Relaxed crystal structures

Be2Al2O5 (C2221), relaxed in r2SCAN:
{"group": "C222_1", "cell": {"a": 13.303, "b": 4.838, "c": 4.447}, "sites": [["Al", "4a", 0.2151, 0, 0], ["Al", "4a", 0.595, 0, 0], ["Be", "8c", 0.0954, 0.1794, 0.6035], ["O", "4b", 0, 0.6605, 0.25], ["O", "8c", 0.1079, 0.1466, 0.2536], ["O", "8c", 0.1903, 0.3273, 0.7598]]}

Mg2Ga2O5 (C2/m), relaxed in r2SCAN:
{"group": "C2/m", "cell": {"a": 20.862, "b": 2.998, "c": 5.838, "beta": 98.04}, "sites": [["Ga", "4i", 0.051, 0, 0.7758], ["Ga", "4i", 0.0943, 0.5, 0.2977], ["Mg", "4i", 0.198, 0, 0.0856], ["Mg", "4i", 0.1979, 0, 0.6089], ["O", "4i", 0.098, 0, 0.0713], ["O", "4i", 0.0975, 0, 0.5262], ["O", "4i", 0.9997, 0.5, 0.2491], ["O", "4i", 0.1926, 0.5, 0.3484], ["O", "4i", 0.2034, 0.5, 0.8458]]}

Be2BO2(BO3) (Ima2), relaxed in r2SCAN:
{"group": "Ima2", "cell": {"a": 10.079, "b": 6.788, "c": 4.428}, "sites": [["Be", "8c", 0.1025, 0.1403, 0], ["B", "4a", 0, 0, 0.4926], ["B", "4b", 0.25, 0.6498, 0.6484], ["O", "4a", 0, 0, 0.1814], ["O", "4b", 0.25, 0.0464, 0.0668], ["O", "4b", 0.25, 0.6937, 0.9526], ["O", "8c", 0.0711, 0.1416, 0.6425]]}

Be2BO2(BO3) (C2), relaxed in r2SCAN:
{"group": "C2", "cell": {"a": 8.489, "b": 3.617, "c": 8.07, "beta": 92.97}, "sites": [["Be", "2a", 0, 0, 0], ["Be", "2b", 0, 0.5118, 0.5], ["Be", "4c", 0.1919, -0.0031, 0.3892], ["B", "4c", 0.2984, -0.0015, 0.0973], ["B", "4c", 0.8962, -0.0057, 0.2928], ["O", "4c", 0.6614, 0.2613, 0.038], ["O", "4c", 0.9287, 0.2428, 0.1508], ["O", "4c", 0.264, 0.2324, 0.2433], ["O", "4c", 0.533, 0.2876, 0.3482], ["O", "4c", 0.8446, 0.2327, 0.4401]]}

Be2BO2(BO3) (P21), relaxed in r2SCANh:
{"group": "P2_1", "cell": {"a": 4.579, "b": 4.255, "c": 6.88, "beta": 109.07}, "sites": [["B", "2a", 0.3485, 0, 0.0017], ["B", "2a", 0.5274, -0.0062, 0.3989], ["Be", "2a", 0.9315, 0.0072, 0.1885], ["Be", "2a", 0.1401, -0.0069, 0.6086], ["O", "2a", 0.7157, 0.435, 0.8013], ["O", "2a", 0.3558, 0.3468, -0.0212], ["O", "2a", 0.8792, 0.3757, 0.1787], ["O", "2a", 0.5672, 0.3367, 0.4432], ["O", "2a", 0.16, 0.3776, 0.5941]]}
